Relaxed structures from a DFT study of one W atom on free-standing monolayer 1H-MoTe2 with one Mo vacancy

They can include metastable forms and reference structures, such as a clean host or a free molecule. Learned potentials proposed many of the starting structures, and made any amorphous part.

A slab (Mo20Te42W, net moment 6 μB), relaxed in r2SCAN+rVV10:
63
Lattice="15.928 3.0653 0 -10.6187 12.2614 0 0 0 18" pbc="T T F"
Te 1.706 11.186 6.319
Te 8.905 11.168 6.32
Te 3.491 2.045 6.438
Te 7.068 2.025 6.412
Te 5.295 5.101 6.428
Te 8.87 5.073 6.434
Te 1.772 5.158 6.386
Te -0.008 8.148 6.427
Te 7.101 8.142 6.408
Te 10.631 8.125 6.431
Te -3.555 8.155 6.414
Te 3.534 8.166 6.406
Te -5.334 11.206 6.361
Te -1.79 11.221 6.418
Te 5.305 11.2 6.421
Te 0.012 14.264 6.385
Te -1.77 5.098 6.473
Te 12.442 5.086 6.493
Te 0.007 2.083 6.629
Te -8.973 11.192 6.572
Te 3.642 14.25 6.568
Mo 5.305 3.048 8.209
Mo 8.864 3.008 8.215
Mo 12.323 3 8.231
Mo 1.815 3.239 8.247
Mo -3.572 6.138 8.232
Mo 0.036 6.119 8.244
Mo 3.51 6.146 8.223
Mo 7.085 6.107 8.21
Mo 10.619 6.105 8.246
Mo 5.318 9.145 8.197
Mo -5.352 9.182 8.192
Mo -1.785 9.175 8.209
Mo 1.762 9.213 8.202
Mo 8.869 9.187 8.211
Mo 3.396 12.089 8.187
Mo 7.221 12.08 8.178
Mo -7.016 12.223 8.2
Mo -3.583 12.231 8.197
Mo 0.024 12.231 8.2
Mo -1.822 3.144 8.327
Te -8.98 11.196 9.781
Te 3.669 14.246 9.811
Te 5.31 11.214 9.949
Te 0.051 2.044 10.04
Te 3.53 2.021 9.996
Te 7.065 2.011 10
Te 5.302 5.097 10
Te 8.826 5.061 10.012
Te -3.575 8.203 10.004
Te 0.005 8.201 10.007
Te 3.541 8.189 10.007
Te 7.087 8.152 10.001
Te 10.603 8.153 10.032
Te -5.329 11.201 10.03
Te -1.793 11.228 9.984
Te -0.015 14.229 10.042
Te 12.324 5.018 10.109
Te 1.792 5.179 10.102
Te -1.78 5.276 10.104
Te -7.038 8.131 10.066
Te 1.72 11.201 10.072
W -1.673 3.091 11.681

A slab (Mo20Te42W), relaxed in r2SCAN+rVV10:
63
Lattice="15.928 3.0653 0 -10.6187 12.2614 0 0 0 18" pbc="T T F"
Te 3.36 14.091 6.94
Te 0.095 2.31 6.951
Te -1.775 5.283 7.015
Te -0.16 14.212 7.002
Te 12.529 5.023 7.139
Te 8.878 5.088 7.122
Te 1.81 5.233 7.098
Te -0.013 8.212 7.129
Te 3.578 8.216 7.149
Te 10.642 8.165 7.127
Te -1.852 11.208 7.131
Te 1.68 11.175 7.083
Te 3.531 1.99 7.193
Te 7.03 2.025 7.157
Te 5.324 5.112 7.155
Te -7.114 8.222 7.204
Te -3.608 8.207 7.18
Te 7.113 8.181 7.165
Te -5.418 11.238 7.203
Te 5.371 11.273 7.199
Te -9.247 11.471 7.701
W 14.654 3.796 8.691
Mo 12.202 2.777 8.833
Mo -1.626 3.361 8.84
Mo 8.854 3.032 8.918
Mo 1.848 3.223 8.9
Mo -3.521 6.124 8.93
Mo 7.12 6.115 8.937
Mo 10.683 6.093 8.884
Mo -0.009 6.176 8.913
Mo 3.558 6.175 8.942
Mo -1.788 9.191 8.943
Mo 1.759 9.205 8.934
Mo 3.442 12.124 8.894
Mo -0.063 12.241 8.904
Mo 5.294 3.077 8.96
Mo -5.356 9.213 9.014
Mo 5.337 9.201 8.965
Mo 8.899 9.187 8.957
Mo -3.574 12.238 8.957
Mo 7.12 12.219 9.102
Mo -7.041 12.27 9.105
Te 12.581 4.986 10.508
Te 0.111 2.038 10.61
Te 3.601 14.21 10.613
Te 7.072 2.043 10.732
Te 5.335 5.135 10.738
Te 8.927 5.086 10.702
Te 1.774 5.194 10.741
Te 10.677 8.102 10.719
Te -3.545 8.159 10.747
Te -0.001 8.191 10.733
Te 3.547 8.199 10.746
Te 7.12 8.158 10.74
Te -1.795 11.219 10.739
Te 1.694 11.223 10.739
Te 3.523 2.108 10.786
Te -1.74 5.183 10.778
Te -5.274 11.231 10.849
Te 5.263 11.23 10.775
Te 8.888 11.172 10.847
Te -0.065 14.234 10.769
Te -8.666 11.126 11.06

A slab (Mo20Te42W, net moment 4 μB), relaxed in r2SCAN+rVV10:
63
Lattice="15.928 3.0653 0 -10.6187 12.2614 0 0 0 18" pbc="T T F"
Te 7.041 2.053 6.645
Te -1.796 5.13 6.637
Te 5.282 5.118 6.65
Te 8.836 5.115 6.644
Te -7.087 8.185 6.637
Te 3.524 8.202 6.641
Te 10.612 8.17 6.647
Te 3.492 2.044 6.674
Te 10.597 2.048 6.658
Te 1.746 5.121 6.661
Te 12.388 5.099 6.7
Te -3.574 8.204 6.653
Te -0.027 8.167 6.655
Te 7.059 8.197 6.652
Te 1.746 11.249 6.655
Te -5.33 11.258 6.658
Te -1.773 11.256 6.651
Te 5.29 11.278 6.703
Te -0.033 1.986 6.929
Te -8.938 11.28 6.931
Te 3.644 14.384 6.98
Mo 8.803 3.065 8.441
Mo 7.065 6.139 8.432
Mo -3.556 6.164 8.443
Mo 3.516 6.173 8.44
Mo -1.791 9.212 8.441
Mo 1.736 9.194 8.445
Mo 8.858 9.207 8.44
Mo -3.542 12.266 8.444
Mo 5.272 3.072 8.454
Mo 12.254 3.075 8.521
Mo -1.871 3.201 8.514
Mo 1.828 3.152 8.507
Mo -0.033 6.124 8.466
Mo 10.594 6.132 8.458
Mo -5.346 9.218 8.466
Mo 5.284 9.206 8.46
Mo 7.135 12.145 8.515
Mo 3.461 12.168 8.52
Mo -6.995 12.308 8.507
Mo -0.013 12.271 8.471
Te 7.044 2.055 10.24
Te 5.294 5.136 10.227
Te 8.811 5.115 10.238
Te -3.558 8.204 10.243
Te -0.034 8.181 10.242
Te 3.519 8.194 10.249
Te 7.073 8.175 10.228
Te 10.607 8.177 10.239
Te -1.786 11.241 10.249
Te 10.491 2.036 10.296
Te 3.553 2.08 10.301
Te 12.332 5.137 10.293
Te -1.831 5.222 10.306
Te 1.782 5.206 10.282
Te -5.243 11.244 10.287
Te 1.682 11.167 10.301
Te 5.295 11.211 10.291
Te 8.905 11.168 10.307
Te -0.028 2.385 10.44
Te -8.586 11.085 10.441
Te 3.23 14.144 10.458
W 15.906 3.077 11.363

A slab (Mo20Te42W, net moment 2 μB), relaxed in r2SCAN+rVV10:
63
Lattice="15.928 3.0653 0 -10.6187 12.2614 0 0 0 18" pbc="T T F"
Te -0.014 2.054 7.203
Te 3.527 2.053 7.202
Te 7.066 2.052 7.206
Te 10.605 2.052 7.202
Te -1.785 5.117 7.203
Te 1.756 5.117 7.206
Te 5.295 5.117 7.201
Te 8.834 5.116 7.203
Te 12.372 5.118 7.205
Te -3.555 8.183 7.206
Te -0.015 8.182 7.202
Te 3.525 8.181 7.204
Te 7.065 8.181 7.205
Te 10.603 8.182 7.202
Te -8.862 11.247 7.207
Te -5.324 11.249 7.202
Te -1.783 11.248 7.204
Te 1.757 11.247 7.206
Te 5.295 11.245 7.201
Te 8.833 11.247 7.203
Te 3.524 14.312 7.204
Mo -1.786 3.075 9
Mo 1.758 3.071 9
Mo 5.294 3.076 9
Mo 8.838 3.074 9
Mo 12.371 3.074 9
W 15.912 3.077 9
Mo -3.555 6.136 9
Mo -0.017 6.14 9
Mo 3.528 6.138 9
Mo 7.064 6.135 9
Mo 10.601 6.141 9
Mo -5.327 9.207 9
Mo -1.782 9.204 9
Mo 1.755 9.202 9
Mo 5.294 9.205 9
Mo 8.836 9.205 9
Mo -7.088 12.273 9
Mo -3.555 12.267 9
Mo -0.014 12.272 9
Mo 3.53 12.266 9
Mo 7.062 12.263 9
Te -0.014 2.054 10.798
Te 3.527 2.053 10.797
Te 7.066 2.052 10.794
Te 10.605 2.052 10.798
Te -1.785 5.117 10.797
Te 1.756 5.116 10.794
Te 5.295 5.117 10.798
Te 8.834 5.116 10.797
Te 12.372 5.118 10.795
Te -3.555 8.183 10.794
Te -0.014 8.182 10.797
Te 3.525 8.181 10.796
Te 7.065 8.181 10.794
Te 10.603 8.182 10.797
Te -8.862 11.247 10.793
Te -5.324 11.249 10.798
Te -1.784 11.248 10.796
Te 1.757 11.247 10.794
Te 5.295 11.245 10.799
Te 8.834 11.247 10.796
Te 3.524 14.312 10.796
